Relaxed structures from a DFT study of these cases:
- pseudomorphic Zn on Nb(110)
- Zn (P63/mmc)

They can include metastable forms and reference structures, such as a clean host or a free molecule. Learned potentials proposed many of the starting structures, and made any amorphous part.

Whole layers (Nb8Zn), relaxed in r2SCAN+rVV10 with the first 2 atoms held:
9
Lattice="2.8524 0 0 1.9016 2.6893 0 0 0 38.3" pbc="T T F"
Nb 0 0 2
Nb 0.951 1.345 4.329
Nb 2.855 0.005 6.65
Nb 3.812 1.359 8.983
Nb 2.87 0.027 11.302
Nb 3.828 1.382 13.64
Nb 2.88 0.042 15.973
Nb 3.831 1.388 18.231
Zn 2.878 0.044 20.387

Whole layers (Nb8Zn), relaxed in PBEsol with the first 2 atoms held:
9
Lattice="2.8331 0 0 1.8887 2.6711 0 0 0 38.0407" pbc="T T F"
Nb 0 0 1.986
Nb 0.944 1.336 4.3
Nb 2.832 0 6.612
Nb 3.775 1.334 8.927
Nb 4.716 2.667 11.233
Nb 3.769 1.329 13.551
Nb 4.712 2.664 15.868
Nb 3.767 1.328 18.11
Zn 4.712 2.663 20.274

Whole layers (Nb8Zn), relaxed in rev-vdW-DF2 with the first 2 atoms held:
9
Lattice="2.8514 0 0 1.9009 2.6883 0 0 0 38.2862" pbc="T T F"
Nb 0 0 1.999
Nb 0.951 1.344 4.327
Nb 0.001 0.002 6.655
Nb 3.805 1.349 8.986
Nb 2.857 0.01 11.307
Nb 3.81 1.358 13.64
Nb 2.86 0.016 15.971
Nb 3.811 1.361 18.227
Zn 2.852 0.023 20.43

Whole layers (Nb8Zn), relaxed in RPBE with the first 2 atoms held:
9
Lattice="2.8831 0 0 1.9221 2.7182 0 0 0 38.7117" pbc="T T F"
Nb 0 0 2.022
Nb 0.961 1.359 4.376
Nb 1.922 2.715 6.722
Nb 0.961 1.349 9.078
Nb 1.92 2.7 11.424
Nb 0.958 1.335 13.784
Nb 1.919 2.69 16.143
Nb 0.957 1.329 18.415
Zn 1.924 2.684 20.65

Whole layers (Nb8Zn2), relaxed in PBEsol with the first 2 atoms held:
10
Lattice="2.8331 0 0 1.8887 2.6711 0 0 0 38.0407" pbc="T T F"
Nb 0 0 1.987
Nb 0.944 1.336 4.3
Nb 1.888 2.67 6.611
Nb 0.943 1.331 8.927
Nb 1.886 2.663 11.232
Nb 0.94 1.325 13.553
Nb 1.883 2.659 15.858
Nb 0.94 1.323 18.116
Zn 4.707 2.665 20.307
Zn 1.459 0.955 22.352

Whole layers (Nb8Zn2), relaxed in rev-vdW-DF2 with the first 2 atoms held:
10
Lattice="2.8514 0 0 1.9009 2.6883 0 0 0 38.2862" pbc="T T F"
Nb 0 0 1.999
Nb 0.951 1.344 4.327
Nb 2.852 0.001 6.654
Nb 3.803 1.347 8.984
Nb 2.853 0.004 11.305
Nb 3.804 1.35 13.64
Nb 2.854 0.007 15.961
Nb 3.804 1.353 18.232
Zn 0.012 0.001 20.452
Zn 1.559 0.924 22.601

Whole layers (Nb8Zn2), relaxed in RPBE with the first 2 atoms held:
10
Lattice="2.8831 0 0 1.9221 2.7182 0 0 0 38.7117" pbc="T T F"
Nb 0 0 2.021
Nb 0.961 1.359 4.376
Nb 1.921 2.717 6.722
Nb 0.959 1.355 9.078
Nb 1.918 2.713 11.423
Nb 0.956 1.353 13.785
Nb 1.917 2.71 16.131
Nb 3.837 1.352 18.418
Zn 1.926 2.703 20.68
Zn 1.563 0.92 22.908

Whole layers (Nb8Zn2), relaxed in r2SCAN+rVV10 with the first 2 atoms held:
10
Lattice="2.8524 0 0 1.9016 2.6893 0 0 0 38.3" pbc="T T F"
Nb 0 0 2
Nb 0.951 1.345 4.329
Nb 0.001 0.001 6.651
Nb 0.953 1.346 8.984
Nb 0.003 0.002 11.302
Nb 0.954 1.348 13.644
Nb 0.003 0.004 15.962
Nb 0.957 1.348 18.235
Zn 2.837 0.018 20.428
Zn 1.466 0.987 22.448

Whole layers (Nb8Zn3), relaxed in r2SCAN+rVV10 with the first 2 atoms held:
11
Lattice="2.8524 0 0 1.9016 2.6893 0 0 0 38.3" pbc="T T F"
Nb 0 0 2
Nb 0.951 1.345 4.329
Nb 2.847 0.001 6.65
Nb 3.792 1.345 8.981
Nb 4.739 2.687 11.301
Nb 3.783 1.342 13.643
Nb 4.731 2.686 15.954
Nb 3.781 1.34 18.237
Zn 2.745 0.056 20.45
Zn 1.384 1.019 22.459
Zn 2.916 1.951 24.514

Whole layers (Nb8Zn3), relaxed in PBEsol with the first 2 atoms held:
11
Lattice="2.8331 0 0 1.8887 2.6711 0 0 0 38.0407" pbc="T T F"
Nb 0 0 1.987
Nb 0.944 1.336 4.3
Nb 1.889 2.669 6.611
Nb 0.944 1.331 8.924
Nb 1.888 2.663 11.229
Nb 0.943 1.325 13.552
Nb 1.886 2.66 15.852
Nb 0.944 1.322 18.118
Zn 2.75 0.046 20.319
Zn 1.368 1.023 22.329
Zn 2.709 0.076 24.379

Whole layers (Nb8Zn3), relaxed in rev-vdW-DF2 with the first 2 atoms held:
11
Lattice="2.8514 0 0 1.9009 2.6883 0 0 0 38.2862" pbc="T T F"
Nb 0 0 1.999
Nb 0.951 1.344 4.327
Nb 1.901 2.687 6.654
Nb 0.949 1.341 8.982
Nb 1.899 2.682 11.303
Nb 0.947 1.336 13.639
Nb 1.896 2.679 15.956
Nb 0.946 1.333 18.235
Zn 2.766 0.046 20.462
Zn 1.398 1.012 22.534
Zn 2.692 0.101 24.691

Whole layers (Nb8Zn3), relaxed in RPBE with the first 2 atoms held:
11
Lattice="2.8831 0 0 1.9221 2.7182 0 0 0 38.7117" pbc="T T F"
Nb 0 0 2.021
Nb 0.961 1.359 4.376
Nb 1.923 2.717 6.723
Nb 0.964 1.358 9.078
Nb 1.926 2.717 11.423
Nb 0.966 1.357 13.786
Nb 1.927 2.717 16.129
Nb 0.968 1.357 18.424
Zn 2.803 0.059 20.695
Zn 1.427 1.033 22.841
Zn 2.736 0.112 25.077

Whole layers (Nb8Zn3), relaxed in r2SCAN+rVV10 with the first 2 atoms held:
11
Lattice="2.8524 0 0 1.9016 2.6893 0 0 0 38.3" pbc="T T F"
Nb 0 0 2
Nb 0.951 1.345 4.329
Nb 1.901 2.688 6.65
Nb 3.801 1.343 8.981
Nb 4.751 2.687 11.301
Nb 3.799 1.342 13.644
Nb 4.748 2.687 15.956
Nb 3.799 1.341 18.239
Zn 2.781 0.044 20.443
Zn 1.388 1.031 22.434
Zn 2.732 0.079 24.46

Whole layers (Nb8Zn, net moment 0.5 μB), relaxed in r2SCAN+rVV10 with the first 2 atoms held:
9
Lattice="2.8524 0 0 1.9016 2.6893 0 0 0 38.3" pbc="T T F"
Nb 0 0 2
Nb 0.951 1.345 4.329
Nb 2.852 0 6.652
Nb 3.802 1.345 8.973
Nb 2.851 0.001 11.303
Nb 3.802 1.347 13.623
Nb 1.916 2.681 15.905
Zn 0.997 1.314 18.115
Nb 2.359 2.368 20.329

Whole layers (Nb8Zn), relaxed in PBEsol with the first 2 atoms held:
9
Lattice="2.8331 0 0 1.8887 2.6711 0 0 0 38.0407" pbc="T T F"
Nb 0 0 1.986
Nb 0.944 1.336 4.3
Nb 1.89 2.67 6.614
Nb 0.945 1.335 8.918
Nb 1.891 2.67 11.232
Nb 3.777 1.337 13.538
Nb 1.905 2.661 15.806
Zn 0.985 1.309 18.002
Nb 2.337 2.356 20.196

Whole layers (Nb8Zn), relaxed in rev-vdW-DF2 with the first 2 atoms held:
9
Lattice="2.8514 0 0 1.9009 2.6883 0 0 0 38.2862" pbc="T T F"
Nb 0 0 1.999
Nb 0.951 1.344 4.327
Nb 1.901 2.688 6.657
Nb 0.95 1.344 8.975
Nb 1.901 2.688 11.302
Nb 3.802 1.345 13.624
Nb 1.916 2.679 15.907
Zn 0.994 1.315 18.128
Nb 2.369 2.359 20.35

Whole layers (Nb8Zn, net moment 0.3 μB), relaxed in RPBE with the first 2 atoms held:
9
Lattice="2.8831 0 0 1.9221 2.7182 0 0 0 38.7117" pbc="T T F"
Nb 0 0 2.022
Nb 0.961 1.359 4.376
Nb 0.001 0 6.725
Nb 0.961 1.36 9.07
Nb 0.001 0.001 11.423
Nb 0.962 1.359 13.77
Nb 1.939 2.707 16.07
Zn 1.004 1.329 18.344
Nb 2.385 2.389 20.61
